Relaxed point defects in Al14Sb17 (R3m)

Each is one defect in a periodic cell, named by the atoms that it adds and removes. Nearby atoms may have rearranged, and its site needn't be the most stable one. Unless it was free, the lattice is the bulk crystal's, which may come from another functional.

One interstitial Sb atom (Al28Sb35, charge -3), loosely relaxed in r2SCAN+rVV10:
63
Lattice="-8.713 5.0305 7.0485 -8.713 -5.0305 -7.0485 0 -10.061 7.0485" pbc="T T T"
Sb -8.758 -5.275 -6.252
Sb -7.245 -6.079 -3.87
Sb -10.187 -6.097 -3.825
Sb -8.731 -2.95 -3.615
Al -8.731 -10.099 -3.429
Sb -6.534 -6.436 -0.864
Sb -8.729 -10.136 -0.771
Sb -10.926 -6.445 -0.843
Sb -13.078 -2.588 -0.815
Sb -4.386 -2.58 -0.816
Sb -8.732 -2.634 -0.725
Al -8.722 -7.585 0.082
Al -13.071 -7.539 0.144
Al -4.403 -7.538 0.145
Al -10.947 -3.956 0.055
Al -6.515 -3.954 0.054
Al -15.267 -3.826 0.065
Al -2.201 -3.83 0.06
Al -8.735 -0.056 0.071
Al -13.087 -0.047 0.065
Al -4.381 -0.047 0.08
Sb -11.018 -11.356 2.664
Sb -6.44 -11.361 2.657
Sb -8.726 -7.62 2.726
Sb -15.273 -3.797 2.726
Sb -10.863 -3.774 2.716
Sb -6.598 -3.766 2.714
Sb -2.188 -3.802 2.723
Sb -4.379 -0.153 2.716
Sb -13.06 -0.145 2.703
Sb -8.733 0.037 2.741
Sb -13.093 -7.49 2.764
Sb -4.367 -7.49 2.766
Al -15.216 -8.784 3.615
Al -10.925 -8.829 3.598
Al -6.531 -8.836 3.599
Al -2.238 -8.777 3.612
Al -8.728 -5.093 3.594
Al -10.868 -1.238 3.585
Al -6.589 -1.227 3.579
Al -13.027 2.358 3.567
Al -4.432 2.353 3.568
Al -13.047 -4.95 3.67
Al -4.417 -4.948 3.668
Sb -15.274 -8.941 6.2
Sb -10.906 -8.875 6.243
Sb -6.559 -8.882 6.244
Sb -2.211 -8.924 6.199
Sb -10.913 -1.327 6.249
Sb -6.552 -1.32 6.244
Sb -8.734 2.468 6.243
Sb -8.729 -5.08 6.258
Sb -13.079 -5.038 6.316
Sb -4.389 -5.038 6.315
Al -15.241 -6.432 7.028
Al -2.221 -6.418 7.037
Al -10.912 -6.351 7.119
Al -6.551 -6.358 7.121
Al -8.729 -2.553 7.135
Sb -10.938 -6.271 9.769
Sb -6.523 -6.279 9.77
Sb -8.726 -2.562 9.786
Al -8.733 -7.465 10.636

One interstitial Sb atom (Al28Sb35, charge +2, atomic moments summing to 0.4 μB), relaxed in r2SCAN+rVV10:
63
Lattice="-8.713 5.0305 7.0485 -8.713 -5.0305 -7.0485 0 -10.061 7.0485" pbc="T T T"
Sb -8.712 -4.954 -6.7
Sb -8.711 -2.903 -3.691
Sb -10.36 -6.115 -3.599
Sb -7.062 -6.115 -3.597
Al -8.711 -10.064 -3.516
Sb -8.711 -10.023 -0.87
Sb -13.07 -2.471 -0.888
Sb -4.353 -2.471 -0.887
Sb -8.712 -2.431 -0.856
Sb -6.549 -6.251 -0.818
Sb -10.873 -6.25 -0.82
Al -10.88 -11.26 0.009
Al -6.542 -11.26 0.009
Al -8.711 -7.53 0.029
Al -15.229 -3.719 0.004
Al -10.898 -3.707 -0.006
Al -6.525 -3.707 -0.006
Al -2.194 -3.719 0.004
Al -13.051 0.013 0.043
Al -4.372 0.013 0.044
Sb -13.063 -7.493 2.629
Sb -4.36 -7.493 2.629
Sb -10.865 -3.719 2.646
Sb -6.557 -3.718 2.646
Sb -8.711 0.038 2.621
Sb -10.927 -11.255 2.666
Sb -6.495 -11.255 2.665
Sb -8.711 -7.501 2.67
Sb -15.239 -3.789 2.665
Sb -2.183 -3.789 2.665
Sb -13.076 -0.028 2.68
Sb -4.347 -0.028 2.68
Al -13.015 -4.979 3.542
Al -8.711 -4.986 3.526
Al -4.407 -4.979 3.543
Al -10.868 -1.202 3.512
Al -6.554 -1.202 3.512
Al -13.057 2.489 3.514
Al -4.365 2.489 3.514
Al -10.881 -8.729 3.554
Al -6.542 -8.73 3.553
Sb -15.187 -8.737 6.141
Sb -2.237 -8.737 6.141
Sb -8.712 2.527 6.124
Sb -10.922 -8.737 6.191
Sb -6.501 -8.737 6.191
Sb -13.067 -4.988 6.187
Sb -8.711 -4.986 6.173
Sb -4.356 -4.988 6.188
Sb -10.862 -1.203 6.165
Sb -6.56 -1.203 6.165
Al -8.712 -9.946 7.014
Al -13.029 -2.467 7.018
Al -8.711 -2.481 7.046
Al -4.392 -2.467 7.018
Al -10.884 -6.228 7.054
Al -6.538 -6.228 7.054
Sb -10.915 -6.256 9.698
Sb -6.507 -6.256 9.698
Sb -8.712 -2.504 9.693
Al -8.711 -7.491 10.506
Al -10.898 -3.743 10.527
Al -6.526 -3.743 10.526

One interstitial Sb atom (Al28Sb35, charge -2, atomic moments summing to 0.4 μB), loosely relaxed in r2SCAN+rVV10:
63
Lattice="-8.713 5.0305 7.0485 -8.713 -5.0305 -7.0485 0 -10.061 7.0485" pbc="T T T"
Sb -8.804 -5.179 -6.27
Sb -10.181 -6.153 -3.799
Sb -7.264 -6.147 -3.726
Sb -8.724 -2.932 -3.632
Al -8.73 -10.133 -3.44
Sb -10.942 -6.416 -0.855
Sb -8.725 -10.14 -0.781
Sb -6.569 -6.395 -0.826
Sb -13.079 -2.571 -0.816
Sb -4.376 -2.575 -0.823
Sb -8.749 -2.597 -0.74
Al -8.762 -7.593 0.063
Al -13.087 -7.54 0.12
Al -4.382 -7.545 0.094
Al -10.947 -3.928 0.052
Al -6.532 -3.887 0.052
Al -15.268 -3.808 0.058
Al -2.189 -3.82 0.056
Al -4.404 -0.06 0.105
Al -13.059 -0.042 0.081
Al -8.731 -0.027 0.064
Sb -11.016 -11.352 2.687
Sb -6.437 -11.355 2.661
Sb -8.719 -7.623 2.712
Sb -13.092 -7.516 2.747
Sb -4.362 -7.51 2.738
Sb -15.273 -3.83 2.72
Sb -10.86 -3.78 2.708
Sb -6.594 -3.775 2.715
Sb -2.187 -3.838 2.715
Sb -13.064 -0.16 2.718
Sb -4.374 -0.163 2.735
Sb -8.726 0.028 2.73
Al -15.212 -8.813 3.621
Al -10.917 -8.822 3.598
Al -6.529 -8.835 3.594
Al -2.223 -8.812 3.617
Al -8.728 -5.098 3.585
Al -13.035 -4.978 3.645
Al -10.86 -1.245 3.572
Al -6.59 -1.235 3.582
Al -13.03 2.347 3.562
Al -4.43 2.345 3.57
Al -4.419 -4.973 3.654
Sb -15.246 -8.935 6.214
Sb -10.902 -8.852 6.24
Sb -6.55 -8.866 6.236
Sb -2.24 -8.907 6.235
Sb -8.726 -5.081 6.247
Sb -10.897 -1.313 6.236
Sb -6.566 -1.306 6.246
Sb -13.082 -5.045 6.291
Sb -4.385 -5.041 6.3
Sb -8.733 2.514 6.253
Al -15.24 -6.422 7.041
Al -2.213 -6.39 7.069
Al -10.909 -6.336 7.123
Al -6.549 -6.348 7.12
Al -8.73 -2.562 7.135
Sb -10.933 -6.294 9.775
Sb -6.518 -6.294 9.767
Sb -8.719 -2.593 9.789
Al -8.722 -7.484 10.637

Al in place of one Sb atom (Al29Sb33, charge +2), loosely relaxed in r2SCAN+rVV10:
62
Lattice="-8.713 5.0305 7.0485 -8.713 -5.0305 -7.0485 0 -10.061 7.0485" pbc="T T T"
Sb -8.695 -2.938 -3.772
Sb -10.619 -6.113 -3.696
Sb -6.802 -6.106 -3.702
Sb -8.735 -10.058 -0.887
Sb -10.956 -6.324 -0.864
Sb -6.506 -6.303 -0.863
Sb -13.135 -2.466 -0.926
Sb -8.715 -2.517 -0.934
Sb -4.315 -2.505 -0.892
Al -10.925 -3.765 -0.093
Al -8.725 -7.565 -0.029
Al -6.504 -3.761 -0.044
Sb -2.195 -3.81 2.547
Sb -10.9 -11.265 2.601
Sb -6.527 -11.225 2.613
Sb -8.729 -7.518 2.634
Sb -15.225 -3.817 2.571
Sb -10.884 -3.777 2.586
Sb -6.551 -3.762 2.62
Sb -12.991 0.031 2.613
Sb -8.712 -0.016 2.63
Sb -4.422 0.036 2.62
Sb -13.136 -7.584 2.709
Sb -4.338 -7.56 2.679
Al -4.39 -12.544 3.519
Al -10.9 -8.768 3.545
Al -13.027 -5.048 3.503
Al -8.701 -5.03 3.532
Al -4.41 -5.044 3.538
Al -0.01 -5.005 3.516
Al -10.861 -1.308 3.539
Al -6.56 -8.749 3.56
Al -6.557 -1.277 3.553
Al -8.839 2.453 3.577
Al -2.135 -8.794 3.658
Al -15.321 -8.823 3.77
Sb -13.08 -5.02 6.149
Sb -10.929 -8.799 6.188
Sb -6.509 -8.848 6.205
Sb -4.416 -5.088 6.245
Sb -8.728 -5.028 6.219
Sb -10.85 -1.235 6.185
Sb -6.555 -1.232 6.196
Sb -8.643 2.996 6.212
Sb -1.921 -8.932 6.295
Sb -15.534 -8.873 6.422
Al -10.728 1.344 6.854
Al -6.662 1.333 6.929
Al -8.736 -10.06 7.021
Al -13.189 -10.01 6.992
Al -4.234 -10.047 7.005
Al -2.179 -6.386 6.97
Al -15.26 -6.322 6.987
Al -10.92 -6.285 7.04
Al -6.608 -6.399 7.138
Al -4.448 -2.565 7.097
Al -13 -2.534 7.052
Al -8.696 -2.517 7.098
Sb -10.92 -6.241 9.686
Sb -8.705 -2.499 9.741
Al -6.586 -6.157 9.912
Al -4.395 -7.493 10.475

Al in place of one Sb atom (Al29Sb33, charge -2), relaxed in r2SCAN+rVV10:
62
Lattice="-8.713 5.0305 7.0485 -8.713 -5.0305 -7.0485 0 -10.061 7.0485" pbc="T T T"
Sb -8.379 -3.547 -3.783
Sb -10.61 -6.152 -3.727
Al -6.63 -5.875 -3.538
Sb -8.649 -2.638 -1.001
Sb -8.73 -10.133 -0.869
Sb -10.921 -6.334 -0.876
Sb -6.496 -6.305 -0.883
Sb -13.093 -2.476 -0.899
Sb -4.328 -2.506 -0.876
Al -8.674 -7.601 -0.052
Al -10.91 -3.759 -0.096
Al -6.482 -3.805 0.007
Sb -6.5 -11.435 2.598
Sb -8.756 -7.552 2.608
Sb -2.239 -3.892 2.578
Sb -10.906 -3.765 2.582
Sb -15.341 -3.478 2.642
Sb -12.976 0.027 2.612
Sb -8.687 0.016 2.579
Sb -4.406 0.08 2.608
Sb -10.782 -11.286 2.665
Sb -4.373 -7.63 2.67
Sb -13.162 -7.443 2.655
Sb -6.56 -3.745 2.656
Al -10.988 -8.784 3.447
Al -13.005 -12.436 3.486
Al -6.611 -8.889 3.503
Al -4.443 -5.089 3.541
Al -17.389 -4.974 3.526
Al -8.741 -5.036 3.491
Al -13.185 -4.884 3.471
Al -10.837 -1.257 3.503
Al -6.546 -1.236 3.551
Al -8.708 2.522 3.626
Al -15.272 -8.792 3.68
Al -2.166 -8.781 3.719
Sb -10.878 -8.791 6.115
Sb -13.091 -5.04 6.136
Sb -6.532 -8.817 6.155
Sb -8.728 -5.009 6.151
Sb -4.371 -5.047 6.183
Sb -10.886 -1.252 6.174
Sb -6.572 -1.164 6.205
Sb -15.463 -9.004 6.327
Sb -8.734 2.878 6.253
Sb -1.935 -8.942 6.354
Al -8.713 -10.115 6.933
Al -10.765 1.324 6.932
Al -13.099 -9.977 6.991
Al -4.263 -10 6.96
Al -15.232 -6.448 6.954
Al -10.897 -6.283 7.033
Al -6.566 -6.291 7.043
Al -4.457 -2.533 7.04
Al -6.667 1.405 7.002
Al -2.228 -6.398 7.069
Al -13.046 -2.548 7.055
Al -8.715 -2.503 7.075
Sb -6.562 -6.258 9.7
Sb -10.829 -6.22 9.695
Sb -8.724 -2.495 9.742
Al -12.974 -7.529 10.553

Al in place of one Sb atom (Al29Sb33, charge -4), relaxed in r2SCAN+rVV10:
62
Lattice="-8.713 5.0305 7.0485 -8.713 -5.0305 -7.0485 0 -10.061 7.0485" pbc="T T T"
Sb -8.329 -3.364 -3.747
Sb -9.872 -6.263 -3.6
Al -6.972 -6.003 -3.455
Sb -8.641 -2.585 -0.965
Sb -8.725 -10.136 -0.862
Sb -10.819 -6.339 -0.9
Sb -13.106 -2.507 -0.941
Sb -4.332 -2.483 -0.87
Sb -6.516 -6.31 -0.829
Al -10.909 -3.767 -0.12
Al -8.669 -7.616 0.014
Al -6.475 -3.795 0.023
Sb -6.415 -11.357 2.602
Sb -13.156 -7.447 2.593
Sb -10.88 -3.752 2.568
Sb -2.13 -3.829 2.619
Sb -13.186 -0.065 2.648
Sb -8.828 0.053 2.573
Sb -10.904 -11.332 2.665
Sb -8.774 -7.587 2.667
Sb -4.357 -7.53 2.674
Sb -6.575 -3.684 2.677
Sb -15.285 -3.561 2.655
Sb -4.337 -0.102 2.695
Al -11.032 -8.828 3.442
Al -6.574 -8.824 3.528
Al -17.355 -5.036 3.518
Al -8.724 -5.037 3.48
Al -4.397 -4.956 3.532
Al -13.124 -4.91 3.452
Al -10.959 -1.224 3.473
Al -6.618 -1.098 3.459
Al -12.986 2.453 3.511
Al -15.256 -8.807 3.641
Al -8.729 2.547 3.624
Al -2.204 -8.78 3.73
Sb -10.947 -8.797 6.114
Sb -13.076 -5.017 6.13
Sb -8.739 -5.008 6.147
Sb -6.601 -1.174 6.143
Sb -6.539 -8.805 6.169
Sb -4.358 -5.022 6.177
Sb -10.886 -1.214 6.158
Sb -15.457 -8.971 6.288
Sb -8.715 2.864 6.265
Sb -1.999 -8.953 6.362
Al -8.753 -10.06 6.941
Al -13.141 -10.029 7.023
Al -15.219 -6.428 6.956
Al -10.906 -6.29 7.04
Al -6.563 -6.274 7.039
Al -4.431 -2.479 6.955
Al -10.771 1.355 6.973
Al -6.652 1.365 7.018
Al -4.324 -9.993 7.107
Al -2.227 -6.407 7.069
Al -13.03 -2.515 7.053
Al -8.726 -2.495 7.066
Sb -6.57 -6.27 9.694
Sb -10.873 -6.229 9.706
Sb -8.729 -2.55 9.739
Al -4.385 -7.596 10.462

Al in place of one Sb atom (Al29Sb33, charge +1, atomic moments summing to 0.5 μB), relaxed in r2SCAN+rVV10:
62
Lattice="-8.713 5.0305 7.0485 -8.713 -5.0305 -7.0485 0 -10.061 7.0485" pbc="T T T"
Sb -8.713 -2.927 -3.76
Sb -10.618 -6.129 -3.696
Sb -6.803 -6.106 -3.728
Sb -8.761 -10.084 -0.877
Sb -10.954 -6.33 -0.862
Sb -6.515 -6.299 -0.883
Sb -13.081 -2.502 -0.854
Sb -8.705 -2.516 -0.92
Sb -4.308 -2.478 -0.878
Al -10.902 -3.778 -0.055
Al -6.491 -3.755 -0.056
Al -8.729 -7.579 -0.049
Sb -10.941 -11.276 2.63
Sb -6.522 -11.241 2.614
Sb -8.722 -7.514 2.613
Sb -15.232 -3.833 2.579
Sb -10.875 -3.773 2.605
Sb -6.546 -3.766 2.607
Sb -2.2 -3.829 2.562
Sb -12.977 0.041 2.633
Sb -8.699 -0.005 2.622
Sb -4.415 0.054 2.648
Sb -13.129 -7.576 2.703
Sb -4.336 -7.565 2.672
Al -4.364 -12.528 3.529
Al -10.891 -8.763 3.533
Al -6.562 -8.754 3.546
Al -4.416 -5.05 3.546
Al -13.03 -5.043 3.504
Al -8.709 -5.021 3.51
Al -0.015 -5.024 3.526
Al -10.847 -1.294 3.543
Al -6.55 -1.279 3.546
Al -8.787 2.47 3.581
Al -15.308 -8.874 3.694
Al -2.136 -8.792 3.666
Sb -13.109 -5.021 6.15
Sb -10.936 -8.783 6.183
Sb -6.52 -8.807 6.188
Sb -4.444 -5.087 6.239
Sb -8.756 -5.01 6.166
Sb -10.859 -1.219 6.191
Sb -6.56 -1.24 6.193
Sb -8.626 2.956 6.219
Sb -1.934 -8.919 6.315
Sb -15.496 -8.889 6.357
Al -6.641 1.325 6.938
Al -10.73 1.359 6.88
Al -13.174 -10.027 7.013
Al -8.732 -10.048 7.01
Al -4.262 -10.011 7.027
Al -2.226 -6.381 6.998
Al -15.278 -6.344 6.988
Al -10.933 -6.26 7.03
Al -13.012 -2.527 7.045
Al -4.446 -2.568 7.089
Al -8.713 -2.516 7.09
Al -6.683 -6.351 7.159
Sb -10.884 -6.242 9.682
Sb -8.702 -2.513 9.737
Al -6.501 -6.191 9.785
Al -4.435 -7.492 10.584

Sb in place of one Al atom (Al27Sb35, charge -2), relaxed in r2SCAN+rVV10:
62
Lattice="-8.713 5.0305 7.0485 -8.713 -5.0305 -7.0485 0 -10.061 7.0485" pbc="T T T"
Sb -7.546 -6.13 -4.247
Sb -8.729 -2.869 -3.726
Sb -10.473 -6.103 -3.646
Sb -6.737 -6.284 -1.493
Sb -8.74 -10.122 -0.863
Sb -13.108 -2.482 -0.874
Sb -8.722 -2.462 -0.872
Sb -4.351 -2.535 -0.894
Sb -10.923 -6.299 -0.82
Al -8.68 -7.543 -0.176
Al -6.548 -3.902 -0.212
Al -10.93 -3.736 -0.034
Sb -4.4 -7.322 0.143
Sb -8.632 -7.554 2.514
Sb -6.556 -3.864 2.49
Sb -10.987 -11.269 2.612
Sb -6.427 -11.301 2.627
Sb -15.288 -3.816 2.559
Sb -2.192 -3.819 2.646
Sb -10.824 -3.699 2.639
Sb -13.139 -0.134 2.64
Sb -4.533 -0.052 2.612
Sb -13.054 -7.441 2.704
Sb -8.687 0.054 2.669
Sb -4.156 -7.653 3.015
Al -10.832 -8.732 3.49
Al -8.703 -5.065 3.476
Al -13.032 -4.859 3.546
Al -6.616 -1.355 3.459
Al -10.887 -1.14 3.473
Al -12.995 2.368 3.492
Al -4.413 2.45 3.521
Al -6.506 -8.79 3.556
Al -4.399 -5.025 3.556
Al -15.178 -8.756 3.72
Al -8.667 2.551 3.691
Al -2.006 -8.93 3.915
Sb -10.868 -8.747 6.146
Sb -8.692 -5.035 6.147
Sb -6.561 -1.285 6.129
Sb -6.517 -8.786 6.191
Sb -13.059 -5.009 6.215
Sb -4.356 -5.013 6.211
Sb -10.707 -1.152 6.16
Sb -15.412 -8.944 6.344
Sb -8.671 2.896 6.339
Sb -1.886 -9.052 6.556
Al -6.647 1.271 6.932
Al -13.072 -9.975 7.048
Al -4.311 -10.038 7.024
Al -2.215 -6.455 6.976
Al -15.249 -6.392 6.995
Al -10.77 1.401 7.013
Al -8.705 -9.981 7.064
Al -6.529 -6.278 7.09
Al -10.851 -6.249 7.107
Al -8.671 -2.561 7.12
Al -4.415 -2.501 7.083
Sb -6.526 -6.214 9.746
Sb -10.854 -6.296 9.765
Sb -8.688 -2.593 9.783
Al -8.707 -0.05 10.577

Sb in place of one Al atom (Al27Sb35, charge -4), loosely relaxed in r2SCAN+rVV10:
62
Lattice="-8.713 5.0305 7.0485 -8.713 -5.0305 -7.0485 0 -10.061 7.0485" pbc="T T T"
Sb -7.444 -5.947 -3.822
Sb -10.387 -6.116 -3.648
Sb -8.683 -2.737 -3.562
Sb -6.849 -6.178 -1.06
Sb -8.752 -10.17 -0.889
Sb -13.106 -2.527 -0.875
Sb -4.341 -2.502 -0.908
Sb -10.916 -6.338 -0.847
Sb -8.743 -2.481 -0.698
Al -8.781 -7.657 -0.019
Al -10.93 -3.793 -0.017
Al -6.516 -3.74 -0.007
Al -13.091 0.021 0.056
Sb -4.277 -7.516 2.314
Sb -11.053 -11.315 2.589
Sb -6.353 -11.303 2.576
Sb -8.687 -7.633 2.629
Sb -15.259 -3.753 2.649
Sb -6.515 -3.811 2.647
Sb -2.183 -3.849 2.644
Sb -10.81 -3.733 2.626
Sb -4.501 -0.069 2.61
Sb -8.579 0.196 2.571
Sb -13.078 -7.453 2.659
Sb -13.008 -0.144 2.718
Al -6.359 -8.739 3.406
Al -10.653 -1.122 3.393
Al -10.928 -8.806 3.506
Al -4.37 -5.153 3.523
Al -8.694 -5.088 3.453
Al -6.618 -1.275 3.507
Al -12.958 2.404 3.461
Al -4.446 2.426 3.503
Al -13.015 -4.918 3.617
Al -15.189 -8.774 3.714
Al -2.32 -8.743 3.689
Al -8.668 2.628 3.746
Sb -13.023 -2.485 5.309
Sb -6.494 -8.78 6.056
Sb -8.715 -5.049 6.138
Sb -10.609 -1.14 6.084
Sb -10.914 -8.797 6.165
Sb -4.375 -5.059 6.178
Sb -6.57 -1.247 6.18
Sb -15.425 -9.031 6.343
Sb -1.992 -9 6.326
Sb -13.095 -5.176 6.297
Sb -8.694 2.872 6.389
Al -8.675 -9.953 6.978
Al -4.339 -10.001 7.023
Al -15.302 -6.489 7.009
Al -2.247 -6.459 6.98
Al -4.429 -2.543 7.036
Al -6.66 1.298 7.03
Al -10.789 1.365 7.017
Al -10.845 -6.307 7.135
Al -6.548 -6.308 7.066
Al -8.658 -2.58 7.146
Sb -6.536 -6.221 9.729
Sb -10.828 -6.243 9.782
Sb -8.723 -2.615 9.807
Al -8.684 -0.052 10.528

Sb in place of one Al atom (Al27Sb35, charge -6), relaxed in r2SCAN+rVV10:
62
Lattice="-8.713 5.0305 7.0485 -8.713 -5.0305 -7.0485 0 -10.061 7.0485" pbc="T T T"
Sb -6.955 -5.573 -3.632
Sb -10.548 -5.479 -3.399
Sb -7.392 -2.737 -2.571
Sb -10.202 -2.707 -2.369
Sb -8.761 -10.123 -0.978
Sb -6.563 -6.312 -0.861
Sb -13.076 -2.673 -0.91
Sb -4.224 -2.585 -0.908
Sb -10.98 -6 -0.585
Al -13.171 -0.121 -0.152
Al -8.86 -7.582 -0.129
Al -6.479 -3.737 -0.02
Al -8.729 -0.304 0.09
Sb -9.013 -2.989 0.256
Sb -11.099 -11.279 2.341
Sb -6.355 -11.258 2.304
Sb -10.996 -3.809 2.524
Sb -13.129 -7.558 2.635
Sb -8.736 -7.578 2.566
Sb -4.377 -7.557 2.613
Sb -12.97 0.041 2.562
Sb -4.48 0.114 2.621
Sb -6.498 -3.831 2.666
Sb -15.274 -3.671 2.669
Sb -2.234 -3.605 2.72
Sb -8.751 0.021 2.758
Al -10.94 -8.869 3.419
Al -6.547 -8.864 3.436
Al -8.801 -5.013 3.43
Al -0.056 -4.947 3.407
Al -13.15 -5.013 3.491
Al -4.298 -5.035 3.494
Al -15.294 -8.816 3.612
Al -2.209 -8.824 3.594
Al -10.908 -1.387 3.588
Al -6.562 -1.312 3.571
Al -8.751 2.497 3.761
Sb -10.86 -9.016 6.109
Sb -6.603 -9.006 6.127
Sb -13.062 -5.141 6.126
Sb -8.757 -5.129 6.096
Sb -4.446 -5.107 6.118
Sb -15.483 -9.047 6.246
Sb -1.986 -9.01 6.229
Sb -10.899 -1.269 6.237
Sb -6.574 -1.285 6.225
Sb -8.728 2.809 6.388
Al -15.265 -6.469 6.738
Al -2.266 -6.443 6.777
Al -4.28 -10.088 6.974
Al -10.888 -6.469 6.997
Al -6.613 -6.44 6.98
Al -13.068 -2.617 6.983
Al -4.354 -2.575 6.991
Al -6.66 1.304 7.04
Al -8.736 -2.617 7.053
Al -10.734 1.272 7.128
Sb -6.735 -6.268 9.635
Sb -10.806 -6.3 9.664
Sb -8.752 -2.502 9.712
Al -13.006 -7.491 10.493
Al -4.547 -7.388 10.536

Sb in place of one Al atom (Al27Sb35, charge -3, atomic moments summing to 0.4 μB), loosely relaxed in r2SCAN+rVV10:
62
Lattice="-8.713 5.0305 7.0485 -8.713 -5.0305 -7.0485 0 -10.061 7.0485" pbc="T T T"
Sb -7.426 -6.093 -3.842
Sb -8.693 -2.842 -3.654
Sb -10.4 -6.151 -3.64
Sb -6.835 -6.195 -1.048
Sb -8.743 -10.171 -0.882
Sb -13.096 -2.517 -0.866
Sb -4.336 -2.48 -0.904
Sb -10.912 -6.335 -0.834
Sb -8.734 -2.469 -0.802
Al -8.781 -7.67 -0.007
Al -10.918 -3.779 -0.019
Al -6.508 -3.727 -0.032
Al -13.099 0.03 0.057
Sb -4.278 -7.543 2.319
Sb -10.998 -11.307 2.614
Sb -6.415 -11.284 2.611
Sb -8.688 -7.606 2.64
Sb -13.079 -7.491 2.649
Sb -2.199 -3.859 2.644
Sb -15.257 -3.821 2.632
Sb -6.523 -3.809 2.63
Sb -10.819 -3.713 2.634
Sb -4.483 -0.063 2.629
Sb -8.57 0.172 2.56
Sb -13.021 -0.12 2.72
Al -6.377 -8.711 3.438
Al -10.668 -1.095 3.397
Al -10.907 -8.791 3.531
Al -4.388 -5.171 3.516
Al -8.703 -5.066 3.467
Al -6.602 -1.279 3.511
Al -12.984 2.424 3.472
Al -4.421 2.435 3.519
Al -13.005 -4.964 3.602
Al -15.203 -8.776 3.722
Al -2.315 -8.747 3.706
Al -8.671 2.607 3.728
Sb -13.043 -2.434 5.284
Sb -6.488 -8.76 6.081
Sb -8.711 -5.041 6.145
Sb -10.632 -1.117 6.09
Sb -10.917 -8.783 6.184
Sb -4.366 -5.059 6.175
Sb -6.575 -1.253 6.181
Sb -1.982 -9.004 6.343
Sb -13.087 -5.125 6.29
Sb -15.428 -9.011 6.355
Sb -8.685 2.876 6.375
Al -4.334 -9.988 7.038
Al -8.672 -9.948 6.965
Al -15.282 -6.469 7.014
Al -2.234 -6.462 6.984
Al -4.428 -2.547 7.027
Al -6.65 1.3 7.004
Al -10.79 1.39 7.016
Al -10.846 -6.285 7.135
Al -6.543 -6.288 7.079
Al -8.678 -2.573 7.141
Sb -6.525 -6.221 9.74
Sb -10.839 -6.24 9.783
Sb -8.732 -2.622 9.8
Al -8.707 -0.069 10.544

Sb in place of one Al atom (Al27Sb35, charge -5, atomic moments summing to 0.4 μB), loosely relaxed in r2SCAN+rVV10:
62
Lattice="-8.713 5.0305 7.0485 -8.713 -5.0305 -7.0485 0 -10.061 7.0485" pbc="T T T"
Sb -6.99 -5.6 -3.651
Sb -10.647 -6.109 -3.577
Sb -7.351 -2.714 -2.723
Sb -10.115 -3.117 -2.602
Sb -8.759 -10.108 -0.919
Sb -6.595 -6.25 -0.862
Sb -13.028 -2.674 -0.902
Sb -4.265 -2.557 -0.905
Sb -10.994 -6.064 -0.69
Al -8.846 -7.555 -0.105
Al -6.574 -3.656 -0.076
Al -13.155 -0.112 -0.146
Sb -9.101 -2.784 0.085
Al -8.739 -0.137 0.071
Sb -6.24 -11.206 2.267
Sb -10.969 -3.86 2.434
Sb -11.094 -11.226 2.539
Sb -8.728 -7.556 2.585
Sb -4.372 -7.535 2.629
Sb -2.237 -3.891 2.613
Sb -6.551 -3.782 2.632
Sb -12.977 0.004 2.556
Sb -4.494 0.044 2.605
Sb -13.145 -7.527 2.677
Sb -15.262 -3.656 2.697
Sb -8.779 0.042 2.743
Al -6.543 -8.838 3.434
Al -10.933 -8.762 3.509
Al -13.109 -4.975 3.519
Al -8.803 -5 3.453
Al -10.91 -1.431 3.514
Al -15.275 -8.848 3.637
Al -4.411 -5.042 3.553
Al -6.606 -1.279 3.571
Al -2.207 -8.786 3.661
Al -8.737 2.512 3.775
Sb -6.585 -8.941 6.109
Sb -8.746 -5.081 6.116
Sb -10.893 -8.889 6.17
Sb -13.075 -5.081 6.156
Sb -4.403 -5.082 6.197
Sb -10.91 -1.294 6.175
Sb -6.58 -1.249 6.233
Sb -15.481 -9.06 6.268
Sb -1.985 -8.988 6.298
Sb -8.713 2.828 6.404
Al -15.255 -6.477 6.721
Al -2.224 -6.441 6.932
Al -4.3 -10.061 6.972
Al -6.602 -6.396 6.992
Al -13.101 -2.552 6.997
Al -4.381 -2.543 7.045
Al -10.744 1.26 7.005
Al -10.894 -6.36 7.057
Al -8.736 -2.576 7.067
Al -6.624 1.331 7.06
Sb -6.703 -6.298 9.645
Sb -10.789 -6.257 9.721
Sb -8.731 -2.535 9.732
Al -12.962 -7.531 10.494
Al -8.692 0.023 10.517
Al -4.538 -7.457 10.577
